Relaxed surfaces of YCoC (P42/mmc)

Miller indices refer to the conventional cell with roughly a = 3.6 Å, c = 6.9 Å. A slab's termination, or an adsorbate's site, needn't be the most stable one. Unless it was free, the lattice is the bulk crystal's, which may come from another functional.

A (101) slab (32 C, 32 Co and 32 Y atoms, net moment 1.1 μB), relaxed in r2SCAN:
96
Lattice="8.6388 0 0 2.5297 13.1826 0 0 0 28.1765" pbc="T T F"
Co 7.696 12.926 8.166
Co 8.833 10.842 8.29
Y 1.179 0.617 8.636
Y 8.471 3.935 8.599
Y 7.02 7.249 8.635
Y 5.518 10.568 8.569
C 9.891 12.592 8.791
Co 6.923 1.201 9.12
C 7.701 9.588 9.14
Co 2.38 11.069 9.111
C 6.09 12.872 9.097
C 1.873 2.86 9.195
C 6.349 2.933 9.25
C 9.066 6.182 9.229
C 3.355 9.54 9.222
C 4.872 6.252 9.285
Co 5.608 4.593 9.415
Co 4.175 7.93 9.373
Y 4.12 2.014 9.937
Y 2.651 5.232 9.945
Y 9.83 8.504 10.033
Y 8.032 11.819 10.498
Co 5.2 12.491 10.713
Co 6.875 9.154 10.805
Co 1.184 2.55 10.872
Co 8.365 5.879 10.905
Y 6.957 3.214 11.659
Y 5.45 6.519 11.712
Y 3.948 9.821 11.656
Y 10.959 13.103 11.706
C 4.802 2.214 12.403
Co 4.041 3.875 12.363
C 3.256 5.511 12.411
Co 2.517 7.17 12.439
C 6.139 8.841 12.434
C 4.539 12.127 12.367
C 0.45 2.208 12.515
C 7.607 5.522 12.534
C 1.769 8.831 12.479
Co 5.587 0.594 12.605
Co 9.667 10.478 12.598
C 8.915 12.139 12.681
Y 2.653 1.219 13.148
Y 1.118 4.512 13.269
Y 8.264 7.829 13.301
Y 6.688 11.105 13.402
Co 5.342 8.494 14.05
Co 3.813 11.786 14.033
Co 8.358 1.861 14.143
Co 6.829 5.153 14.127
Y 5.483 2.542 14.775
Y 3.907 5.818 14.875
Y 2.414 9.135 14.908
Y 9.518 12.428 15.028
C 3.256 1.509 15.495
Co 2.504 3.169 15.578
C 4.564 8.125 15.642
Co 6.584 13.054 15.571
C 1.763 4.816 15.698
C 6.032 4.806 15.743
Co 9.654 6.478 15.738
C 3.082 11.439 15.662
C 7.632 1.52 15.81
C 8.915 8.136 15.765
Co 8.13 9.772 15.814
C 7.369 11.433 15.773
Y 1.211 0.544 16.471
Y 8.223 3.826 16.52
Y 6.721 7.128 16.465
Y 5.214 10.433 16.517
Co 3.806 7.768 17.272
Co 2.348 11.097 17.304
Co 5.296 4.493 17.371
Co 6.971 1.156 17.463
Y 4.138 1.828 17.678
Y 2.341 5.143 18.143
Y 9.52 8.415 18.231
Y 8.051 11.633 18.24
Co 7.996 5.717 18.803
Co 6.563 9.055 18.762
C 7.299 7.395 18.892
C 3.105 7.465 18.948
C 5.822 10.714 18.927
C 4.47 4.059 19.036
C 8.816 4.107 18.954
C 10.298 10.787 18.982
C 6.081 0.775 19.08
Co 1.152 2.578 19.066
Co 5.248 12.446 19.056
C 2.28 1.055 19.386
Y 5.151 6.398 19.541
Y 10.992 13.031 19.541
Y 6.653 3.079 19.608
Y 3.7 9.712 19.578
Co 3.338 2.805 19.887
Co 4.475 0.721 20.011

A (101) slab (16 C, 16 Co and 16 Y atoms, net moment 0.4 μB), relaxed in r2SCAN with the first 20 atoms held:
48
Lattice="7.2647 0 0 3.6323 7.8381 0 0 0 27.3711" pbc="T T F"
Y 3.632 7.693 11.674
Y 7.265 7.693 11.674
C 1.816 1.394 12.479
C 5.448 1.394 12.479
C 3.632 5.313 12.479
Co 5.448 5.312 12.478
C 7.265 5.313 12.479
Co 9.081 5.315 12.48
Y 3.632 2.933 13.284
Y 7.265 2.933 13.284
Co 1.816 0.554 14.089
Co 5.448 0.551 14.087
Y 3.632 6.01 14.893
Y 7.265 6.01 14.893
Co 1.816 3.628 15.697
C 3.632 3.63 15.698
Co 5.448 3.631 15.698
C 7.265 3.63 15.698
C 5.448 7.549 15.698
C 9.081 7.549 15.698
Co 5.448 4.494 8.132
Co 9.081 4.525 8.09
Y 3.626 1.511 8.583
Y 7.271 1.511 8.583
C 5.448 2.998 9.143
Co 5.448 6.851 9.134
C 1.816 3.061 9.175
C 3.632 6.941 9.179
C 7.265 6.941 9.179
Co 9.081 6.926 9.258
Y 3.641 4.601 10.146
Y 7.256 4.601 10.146
Co 1.816 2.19 10.835
Co 5.448 2.168 10.832
Y 3.637 1.252 16.461
Y 7.26 1.252 16.461
Co 5.448 6.695 17.298
Co 9.081 6.689 17.299
Y 3.638 4.294 18.179
Y 7.259 4.294 18.179
Co 1.816 1.846 18.784
Co 5.448 1.878 18.8
C 3.632 1.877 18.894
C 7.264 1.877 18.894
C 5.448 5.894 18.961
C 9.081 5.888 18.956
Y 3.625 7.349 19.537
Y 7.272 7.349 19.537

A (102) slab (40 C, 40 Co and 40 Y atoms), relaxed in r2SCAN:
120
Lattice="7.2647 0 0 0 20.1014 0 0 0 27.8507" pbc="T T F"
C 5.448 5.141 8.079
C 5.448 15.192 8.079
Y 3.666 6.454 8.791
Y 7.231 6.454 8.791
Y 3.666 16.504 8.791
Y 7.231 16.504 8.791
Y 3.64 1.332 8.929
Y 7.257 1.332 8.929
Y 3.64 11.382 8.929
Y 7.257 11.382 8.929
C -0.001 8.945 8.951
C 3.633 8.945 8.951
Co 1.816 8.982 9.018
C -0.001 18.995 8.95
Co 1.816 19.033 9.018
C 3.633 18.995 8.95
Co 5.448 3.841 9.149
Co 5.448 9.016 9.128
Co 5.448 13.891 9.149
Co 5.448 19.067 9.128
Co 1.816 4.173 9.504
Co 1.816 14.223 9.504
C 1.816 2.425 10.108
C 1.816 12.476 10.108
C 5.448 2.379 10.205
C 5.448 12.43 10.205
Co 1.816 6.025 11.172
Co 1.816 16.075 11.172
Co 5.448 0.956 11.326
C 0.012 6.102 11.296
C 3.621 6.102 11.296
Co 5.448 6.053 11.266
Co 5.448 11.006 11.326
Co 5.448 16.103 11.266
C 0.012 16.152 11.296
C 3.621 16.152 11.296
Co 1.816 1.062 11.369
Y 0.019 8.624 11.418
Y 3.613 8.624 11.418
Co 1.816 11.113 11.369
Y 0.019 18.674 11.418
Y 3.613 18.674 11.418
Y 3.656 3.567 11.486
Y 7.241 3.567 11.486
Y 3.656 13.618 11.486
Y 7.241 13.618 11.486
C 1.816 9.839 12.685
C 5.448 9.819 12.683
C 1.816 19.89 12.685
C 5.448 19.87 12.683
Y 0.005 5.985 13.849
Y 3.627 5.985 13.849
Y 0.005 16.036 13.849
Y 3.627 16.036 13.849
Co 1.816 8.51 13.918
Co 5.448 8.53 13.934
Co 1.816 18.56 13.918
Co 5.448 18.58 13.934
Y 0.003 0.953 13.959
Y 3.63 0.953 13.959
C 0.005 3.472 13.979
Co 1.816 3.462 13.993
C 3.628 3.472 13.979
Co 5.448 3.502 14.024
Y 0.003 11.003 13.959
Y 3.63 11.003 13.959
C 0.004 13.523 13.979
Co 1.816 13.512 13.993
C 3.628 13.523 13.979
Co 5.448 13.553 14.024
C 1.816 7.148 15.116
C 5.448 7.165 15.097
C 1.816 17.199 15.116
C 5.448 17.215 15.097
Co 5.448 5.839 16.335
Co 5.448 15.889 16.335
Co 5.448 0.786 16.44
Co 1.816 5.868 16.413
Y 3.64 8.334 16.399
Y 7.257 8.334 16.399
Co 5.448 10.837 16.44
Co 1.816 15.918 16.413
Y 3.64 18.385 16.399
Y 7.257 18.385 16.399
C 3.634 0.795 16.487
C 7.263 0.795 16.487
Y 3.642 3.308 16.475
Y 7.255 3.308 16.475
C 3.634 10.845 16.487
C 7.263 10.845 16.487
Y 3.642 13.359 16.475
Y 7.255 13.359 16.475
Co 1.816 0.797 16.589
Co 1.816 10.847 16.589
C 5.448 4.604 17.649
C 5.448 14.654 17.649
C 1.816 4.61 17.766
C 1.816 14.66 17.766
Co 1.816 3.15 18.81
Co 5.448 8.134 18.776
Co 1.816 8.215 18.771
Co 1.816 13.201 18.81
Co 5.448 18.185 18.776
Co 1.816 18.266 18.771
Co 5.448 3.311 18.895
Y 3.671 5.707 18.912
Y 7.226 5.707 18.912
C 3.641 8.157 18.891
C 7.256 8.157 18.891
Co 5.448 13.362 18.895
Y 3.671 15.758 18.912
Y 7.226 15.758 18.912
C 3.641 18.208 18.891
C 7.256 18.208 18.891
Y 3.688 0.595 18.991
Y 7.209 0.595 18.991
Y 3.688 10.646 18.991
Y 7.209 10.646 18.991
C 5.448 1.867 19.768
C 5.448 11.918 19.768

A (001) slab (16 C, 16 Co and 16 Y atoms), relaxed in r2SCAN:
48
Lattice="7.2647 0 0 0 7.2647 0 0 0 29.1912" pbc="T T F"
Y 0 0 7.908
Y 3.632 3.632 7.908
C 1.753 0 9.419
C 5.511 0 9.419
Co 1.816 1.816 9.392
Co 5.448 1.816 9.395
C 1.879 3.632 9.419
C 5.386 3.633 9.419
Co 1.816 5.448 9.395
Co 5.448 5.448 9.392
Y 3.632 0 11.009
Y 0 3.632 11.009
Y 0 0 11.203
Y 3.632 3.632 11.203
C 0.001 1.836 12.855
Co 1.816 1.816 12.872
C 3.632 1.797 12.855
Co 5.448 1.816 12.868
C -0.001 5.429 12.855
Co 1.816 5.448 12.868
Co 5.448 5.448 12.872
C 3.633 5.468 12.855
Y 0 0 14.62
Y 3.632 0 14.571
Y 0 3.632 14.571
Y 3.632 3.632 14.62
C 1.797 0.001 16.337
C 5.468 -0.001 16.337
Co 1.816 1.816 16.319
Co 5.448 1.816 16.323
C 1.836 3.632 16.337
C 5.429 3.633 16.337
Co 1.816 5.448 16.323
Co 5.448 5.448 16.319
Y 3.632 0 17.988
Y 0 3.632 17.988
Y 0 0 18.182
Y 3.632 3.632 18.182
Co 1.816 1.816 19.799
C 3.632 1.753 19.773
Co 5.448 1.816 19.797
C 0 1.879 19.773
C 0 5.386 19.773
Co 1.816 5.448 19.797
Co 5.448 5.448 19.799
C 3.633 5.511 19.773
Y 3.632 0 21.283
Y 0 3.632 21.283

A (110) slab (16 C, 16 Co and 16 Y atoms), relaxed in r2SCAN:
48
Lattice="8.6388 0 0 2.5297 8.2601 0 0 0 25.5738" pbc="T T F"
Y 6.98 5.163 8.737
Y 1.395 1.033 9.022
Y 4.404 2.894 8.989
Y 9.556 7.433 8.99
Co 9.487 3.994 9.104
Co 4.472 6.33 9.104
Co 7.439 2.411 9.175
Co 6.52 7.914 9.173
C 2.172 3.163 9.837
C 3.149 7.162 9.837
C 5.007 4.997 10.099
C 8.953 5.328 10.098
C 3.649 0.965 10.295
C 7.781 1.1 10.296
Co 2.812 2.215 11.323
Y 2.661 5.162 11.268
Co 2.51 8.11 11.323
Co 5.717 4.03 11.432
Co 8.244 6.295 11.432
Y 8.539 3.194 11.597
Y 5.421 7.131 11.597
Y 5.715 1.033 11.67
C 2.106 3.111 12.75
C 6.425 3.112 12.823
C 3.216 7.214 12.75
C 7.535 7.214 12.823
Y 1.396 1.032 13.904
Y 4.22 3.194 13.977
Y 9.741 7.131 13.976
Co 1.398 4.03 14.142
Co 3.924 6.295 14.142
Co 7.131 2.215 14.25
Y 6.98 5.163 14.306
Co 6.83 8.111 14.251
C 7.969 0.965 15.278
C 3.462 1.1 15.279
C 9.327 4.997 15.475
C 4.634 5.328 15.475
C 6.493 3.163 15.737
C 7.469 7.162 15.737
Co 3.121 2.411 16.401
Co 10.842 7.914 16.399
Co 5.169 3.995 16.47
Co 8.793 6.331 16.47
Y 5.716 1.032 16.552
Y 8.724 2.893 16.584
Y 5.238 7.431 16.584
Y 2.661 5.162 16.837
